Relaxed crystal structures

Cu3FeO6 (Ia-3), relaxed in r2SCAN+U:
{"group": "Ia-3", "cell": {"a": 9.298}, "sites": [["Fe", "8b", 0.25, 0.25, 0.25], ["Cu", "24d", 0.9653, 0, 0.25], ["O", "48e", 0.3686, 0.1731, 0.4024]]}

Cu3MnO4 (Cc), relaxed in r2SCAN+U:
{"group": "Cc", "cell": {"a": 7.784, "b": 7.745, "c": 5.496, "beta": 90.89}, "sites": [["Cu", "4a", 0, 0.0031, 0], ["Cu", "4a", 0.1249, 0.3733, 0.7485], ["Cu", "4a", 0.3731, 0.1245, 0.7516], ["Mn", "4a", 0.2463, 0.2551, 0.2513], ["O", "4a", 0.0273, 0.2475, 0.4733], ["O", "4a", 0.2502, 0.0317, 0.028], ["O", "4a", 0.2503, 0.4764, 0.0235], ["O", "4a", 0.4724, 0.2459, 0.4749]]}

Cu3MgO4 (P-43n), relaxed in r2SCAN+U:
{"group": "P-43n", "cell": {"a": 5.442}, "sites": [["Cu", "6c", 0.25, 0.5, 0], ["Mg", "2a", 0, 0, 0], ["O", "8e", 0.2129, 0.2129, 0.2129]]}
